Relaxed structures: In0.4375Ga0.5625As0.3125P0.6875/In0.125Al0.875As on In0.375Al0.625As(110)

Each layer is strained to the substrate's lattice, and an alloy is one quasirandom cell.

Bulk In0.4375Ga0.5625As0.3125P0.6875, strained in its (110) plane (5 As, 9 Ga, 7 In and 11 P atoms), relaxed in r2SCAN+rVV10:
32
Lattice="8.235 0 0 0 11.646 0 0 0 7.9511" pbc="T T T"
In 8.2 0.112 1.016
P 6.097 4.244 0.995
Ga 4.159 5.692 0.992
In 8.195 5.753 1.04
As 2.159 10.32 0.986
Ga 4.159 0.074 1.076
P 2.142 4.351 1.1
As 6.083 10.2 1.088
P 4.129 1.505 2.992
Ga 2.112 2.907 3.006
Ga 6.13 2.896 2.997
As 4.232 7.176 3.006
P 8.115 7.375 2.994
In 2.059 8.703 3.007
Ga 6.176 8.75 3.045
P 8.228 1.638 3.068
Ga 4.185 0.039 4.89
Ga 8.148 0.122 4.932
P 2.154 4.374 4.867
In 8.201 5.741 4.931
P 6.172 10.296 4.87
P 6.081 4.268 4.966
Ga 4.151 5.689 4.978
As 2.043 10.416 4.973
P 8.112 1.536 6.857
In 2.061 2.897 6.939
Ga 6.168 2.912 6.937
P 4.133 7.044 6.944
In 2.122 8.665 6.928
In 6.127 8.695 6.893
As 4.232 1.398 6.951
P 0 7.257 6.953

Bulk In0.125Al0.875As, strained in its (110) plane (14 Al, 16 As and 2 In atoms), relaxed in r2SCAN+rVV10:
32
Lattice="8.235 0 0 0 11.646 0 0 0 7.9989" pbc="T T T"
As 6.174 4.381 1
Al 4.131 5.834 1.014
Al 8.22 5.837 1.012
As 2.159 10.114 1
As 6.076 10.091 1.009
Al 4.133 11.61 1.019
In 8.221 11.599 1.021
As 2.06 4.465 1.092
As 4.117 1.469 3
Al 2.074 2.932 3.013
Al 6.163 2.926 3.013
As 4.129 7.288 3.013
As 8.225 7.311 3
Al 2.074 8.704 3.017
Al 6.162 8.697 3.016
As 0.004 1.555 3.093
As 2.066 4.485 4.907
As 6.164 4.401 5
Al 4.13 5.831 4.987
Al 8.219 5.84 4.987
As 2.057 10.202 4.998
As 6.178 10.18 4.985
Al 4.133 11.613 4.982
Al 8.22 11.62 4.979
As 8.134 1.465 6.907
As 4.219 1.379 7.001
In 2.078 2.913 6.988
Al 6.159 2.923 6.987
As 4.118 7.268 6.987
As 8.234 7.291 6.998
Al 2.073 8.702 6.981
Al 6.161 8.698 6.979

A superlattice of the two layers (28 Al, 42 As, 18 Ga, 18 In and 22 P atoms), relaxed in r2SCAN:
128
Lattice="8.235 0 0 0 11.646 0 0 0 31.9" pbc="T T T"
As 2.16 10.235 0.861
Ga 4.159 0.024 1.03
P 6.085 4.26 1.017
Ga 4.155 5.722 1.044
In 8.197 5.766 1.004
As 6.086 10.12 1.008
In 8.208 0.028 1.064
P 2.149 4.375 1.137
In 2.062 8.681 2.948
P 4.129 1.457 2.963
Ga 2.115 2.878 3.006
Ga 6.128 2.865 2.994
P 8.116 7.352 2.985
Ga 6.178 8.73 3.019
P 8.23 1.602 3.073
As 4.235 7.169 3.051
P 6.177 10.274 4.848
Ga 4.186 0.011 4.877
Ga 8.15 0.099 4.937
P 2.157 4.339 4.871
In 8.203 5.711 4.921
As 2.043 10.383 4.932
P 6.082 4.232 4.966
Ga 4.153 5.657 4.994
As 4.231 1.364 6.944
P 8.114 1.504 6.863
In 2.061 2.865 6.938
Ga 6.169 2.881 6.939
P 4.134 7.02 6.945
In 2.121 8.638 6.905
In 6.13 8.667 6.875
P 0 7.224 6.951
P 6.097 4.219 8.94
Ga 4.161 5.669 8.939
As 2.156 10.276 8.937
Ga 4.155 0.036 9.018
In 8.2 0.072 8.963
P 2.144 4.326 9.04
In 8.197 5.731 9.004
As 6.083 10.164 9.029
P 4.127 1.467 10.936
Ga 2.111 2.879 10.938
Ga 6.128 2.863 10.934
As 4.234 7.149 10.948
P 8.228 1.608 11.004
P 8.116 7.34 10.979
In 2.061 8.674 10.98
Ga 6.178 8.72 10.993
Ga 4.185 0.012 12.848
P 2.154 4.349 12.793
P 6.178 10.266 12.817
Ga 8.145 0.091 12.861
P 6.079 4.234 12.899
Ga 4.152 5.663 12.915
In 8.199 5.711 12.927
As 2.036 10.381 12.96
P 8.113 1.484 14.785
In 2.045 2.862 14.846
P 4.129 7.069 14.845
In 6.144 8.674 14.847
As 4.223 1.37 14.912
Ga 6.18 2.885 14.865
In 2.093 8.638 14.932
P 8.225 7.184 15.003
In 8.216 0.037 16.876
As 6.183 4.368 16.884
Al 4.133 5.808 16.865
Al 8.218 5.828 16.932
Al 4.135 0.013 16.965
As 2.051 4.444 16.954
As 2.155 10.208 17.028
As 6.078 10.176 16.997
As 4.117 1.518 18.933
Al 2.07 2.964 18.917
Al 6.166 2.953 18.922
As 4.126 7.298 18.868
As 8.226 7.327 18.906
Al 6.164 8.713 18.941
As 0.003 1.588 18.992
Al 2.072 8.727 18.966
As 2.065 4.52 20.808
As 6.165 4.437 20.904
Al 4.131 5.865 20.871
Al 8.218 5.871 20.895
As 2.058 10.226 20.934
As 6.174 10.198 20.906
Al 4.132 11.637 20.897
Al 8.218 11.639 20.877
As 8.132 1.493 22.804
As 4.221 1.41 22.909
In 2.078 2.941 22.89
Al 6.159 2.955 22.89
As 4.117 7.291 22.886
As 8.234 7.32 22.903
Al 2.074 8.726 22.9
Al 6.159 8.723 22.898
As 6.175 4.406 24.909
Al 4.132 5.858 24.917
Al 8.219 5.86 24.904
As 6.074 10.122 24.92
As 2.161 10.151 24.9
Al 4.135 11.645 24.926
In 8.22 11.632 24.928
As 2.058 4.489 25.003
As 4.118 1.508 26.905
Al 2.072 2.963 26.934
Al 6.164 2.959 26.933
As 4.127 7.314 26.919
As 8.225 7.341 26.874
Al 2.075 8.732 26.899
Al 6.161 8.725 26.921
As 0.002 1.582 27.009
As 2.065 4.513 28.838
Al 8.219 0.006 28.904
As 6.166 4.438 28.924
Al 4.13 5.861 28.901
Al 8.221 5.875 28.855
As 2.064 10.236 28.86
As 6.171 10.21 28.891
Al 4.132 11.642 28.875
As 8.131 1.518 30.83
As 0.006 7.373 30.807
Al 2.098 8.739 30.83
As 4.226 1.409 30.889
In 2.094 2.945 30.935
Al 6.145 2.955 30.915
As 4.119 7.252 30.935
Al 6.145 8.723 30.88
